Relaxed structures from a DFT study of interstitial P in InP (F-43m)

They can include metastable forms, forms that only their symmetry keeps from distorting, and reference structures, such as a clean host or a free molecule. Many lattices were held, and may come from another functional. Learned potentials proposed many of the starting structures, and made any amorphous part.

A supercell with the defect (108 In and 109 P atoms, charge +2, net moment 1 μB), relaxed in HSE06:
217
Lattice="0 0 17.7201 0 17.7203 0 -17.7203 0 0" pbc="T T T"
In -14.754 2.954 0.002
In -8.909 2.974 0.002
In -2.928 3.21 0.026
In -11.823 5.917 -0.001
In -5.927 5.955 0.002
In -14.758 8.867 -0.001
In -8.87 8.869 -0.001
In -2.951 8.872 0.002
In -17.703 11.799 0.009
In -11.821 11.805 -0.001
In -5.907 11.801 0.002
In -14.752 14.749 0.01
In -2.908 14.688 0.045
In -17.64 17.675 0.046
In -11.825 17.718 0.002
In -6.163 17.695 0.025
P -4.376 1.423 1.427
P -7.402 4.448 1.449
P -16.221 1.482 1.492
P -10.351 1.478 1.477
P -13.292 4.436 1.476
P -1.414 4.498 1.54
P -16.228 7.398 1.485
P -10.341 7.388 1.471
P -4.431 7.397 1.477
P -13.287 10.334 1.48
P -7.389 10.339 1.475
P -1.473 10.336 1.481
P -16.233 13.28 1.482
P -10.352 13.275 1.485
P -4.436 13.269 1.492
P -13.289 16.24 1.481
P -7.451 16.181 1.539
P -1.457 16.224 1.496
In -8.907 0.005 2.978
In -17.692 2.94 2.981
In -11.824 2.959 2.958
In -5.976 3.023 2.982
In -14.761 5.911 2.959
In -8.875 5.922 2.958
In -2.959 5.954 2.979
In -17.714 8.867 2.96
In -11.813 8.86 2.958
In -5.913 8.87 2.958
In -14.758 11.805 2.962
In -8.864 11.808 2.958
In -2.944 11.799 2.971
In -17.694 14.741 2.979
In -5.894 14.739 2.981
In -11.82 14.761 2.96
In -14.752 17.71 2.971
In -2.908 17.675 3.033
P -13.288 1.48 4.436
P -7.38 1.465 4.42
P -16.235 4.436 4.439
P -10.339 4.431 4.426
P -4.418 4.427 4.42
P -13.287 7.383 4.433
P -7.385 7.385 4.426
P -1.468 7.399 4.445
P -16.238 10.334 4.436
P -10.336 10.334 4.433
P -4.433 10.335 4.436
P -13.287 13.285 4.436
P -7.389 13.282 4.438
P -1.472 13.28 4.44
P -16.233 16.239 4.44
P -10.352 16.236 4.445
P -1.462 1.482 4.452
P -4.436 16.229 4.452
In -11.821 0 5.915
In -14.759 2.957 5.914
In -8.865 2.96 5.904
In -2.952 2.954 5.919
In -17.715 5.911 5.912
In -11.813 5.909 5.911
In -5.914 5.912 5.904
In -14.762 8.858 5.912
In -8.862 8.859 5.91
In -2.954 8.868 5.915
In -17.712 11.805 5.915
In -11.811 11.809 5.912
In -5.911 11.806 5.914
In -2.944 14.749 5.922
In -14.758 14.758 5.915
In -8.864 14.762 5.912
In -17.702 17.711 5.922
In -5.907 17.718 5.919
P -16.238 1.48 7.385
P -10.338 1.481 7.378
P -4.432 1.478 7.383
P -13.287 4.432 7.387
P -7.386 4.433 7.375
P -1.478 4.436 7.382
P -16.241 7.383 7.387
P -10.336 7.383 7.384
P -4.434 7.385 7.378
P -13.288 10.335 7.386
P -7.386 10.333 7.387
P -1.473 10.334 7.387
P -16.238 13.285 7.386
P -10.336 13.287 7.387
P -4.433 13.284 7.385
P -13.287 16.241 7.387
P -7.389 16.245 7.382
P -1.473 16.24 7.384
In -17.716 2.959 8.85
In -5.913 2.959 8.849
In -5.913 14.763 8.85
In -2.951 17.718 8.848
In -14.758 0 8.853
In -8.87 0.001 8.851
In -11.812 2.958 8.862
In -14.763 5.909 8.861
In -8.863 5.909 8.859
In -2.954 5.917 8.851
In -17.715 8.86 8.86
In -11.813 8.859 8.861
In -5.911 8.858 8.862
In -14.762 11.809 8.863
In -8.862 11.81 8.861
In -2.954 11.805 8.852
In -17.714 14.761 8.854
In -11.813 14.762 8.86
P -13.296 1.481 10.335
P -7.396 1.487 10.32
P -1.476 1.477 10.323
P -16.248 4.431 10.335
P -10.336 4.433 10.338
P -4.441 4.443 10.32
P -13.289 7.383 10.337
P -7.386 7.382 10.338
P -1.482 7.388 10.332
P -16.241 10.334 10.337
P -10.336 10.336 10.337
P -4.434 10.342 10.335
P -13.287 13.287 10.337
P -7.385 13.295 10.335
P -1.468 13.275 10.322
P -16.229 16.235 10.322
P -10.341 16.249 10.332
P -4.431 16.243 10.323
In -17.695 0.005 11.766
In -11.823 0.001 11.803
In -14.77 2.96 11.809
In -8.862 2.959 11.811
In -2.952 2.974 11.765
In -17.715 5.922 11.798
In -11.815 5.909 11.81
In -5.912 5.909 11.811
In -14.763 8.859 11.812
In -8.863 8.861 11.811
In -2.955 8.869 11.803
In -17.715 11.808 11.809
In -11.813 11.81 11.812
In -5.914 11.816 11.808
In -2.959 14.741 11.766
In -14.761 14.762 11.81
In -8.875 14.762 11.798
In -5.928 17.718 11.765
P -4.457 1.504 13.236
P -1.414 16.181 13.222
P -16.254 1.464 13.294
P -10.354 1.487 13.277
P -13.299 4.433 13.287
P -7.377 4.424 13.296
P -1.505 4.448 13.272
P -16.248 7.385 13.289
P -10.336 7.382 13.287
P -4.441 7.4 13.277
P -13.287 10.333 13.288
P -7.386 10.345 13.288
P -1.478 10.339 13.285
P -16.235 13.281 13.284
P -10.339 13.295 13.289
P -4.418 13.3 13.293
P -13.292 16.245 13.285
P -7.402 16.271 13.272
In -2.929 17.694 14.51
In -17.692 3.023 14.697
In -2.952 5.955 14.746
In -5.976 14.738 14.697
In -8.909 17.718 14.746
In -5.903 2.949 14.771
In -11.824 2.959 14.761
In -14.77 5.912 14.76
In -8.862 5.909 14.761
In -17.716 8.87 14.761
In -11.812 8.858 14.762
In -5.913 8.871 14.761
In -14.76 11.806 14.763
In -8.865 11.816 14.76
In -2.952 11.801 14.766
In -17.693 14.739 14.78
In -11.824 14.763 14.761
In -14.754 17.718 14.766
P -13.29 1.478 16.242
P -7.438 1.504 16.216
P -10.354 4.443 16.233
P -4.457 4.484 16.216
P -13.296 7.385 16.239
P -7.396 7.4 16.233
P -1.476 7.397 16.242
P -16.238 10.335 16.241
P -10.338 10.342 16.239
P -4.432 10.337 16.242
P -13.288 13.284 16.241
P -1.462 13.268 16.238
P -16.221 16.228 16.238
P -10.351 16.243 16.242
P -1.528 1.422 16.298
P -16.254 4.426 16.255
P -7.38 13.3 16.255
P -4.377 16.294 16.296
P -3.298 0.344 17.376
In -17.695 5.954 17.715
In -8.908 14.742 17.714
